Relaxed structures from a DFT study of Pd9Si2 (Pnma)

They can include metastable forms and reference structures, such as a clean host or a free molecule. Learned potentials proposed many of the starting structures, and made any amorphous part.

A crystal (Pd9Si2), relaxed in rev-vdW-DF2:
{"group": "Pnma", "cell": {"a": 9.111, "b": 7.484, "c": 9.463}, "sites": [["Pd", "4c", 0.0514, 0.25, 0.3366], ["Pd", "4c", 0.0589, 0.25, 0.0312], ["Pd", "4c", 0.1486, 0.75, 0.4319], ["Pd", "8d", 0.1019, 0.5658, 0.1805], ["Pd", "8d", 0.1119, 0.0573, 0.5938], ["Pd", "8d", 0.1827, 0.5585, 0.879], ["Si", "4c", 0.1307, 0.25, 0.7891], ["Si", "4c", 0.226, 0.75, 0.6789]]}
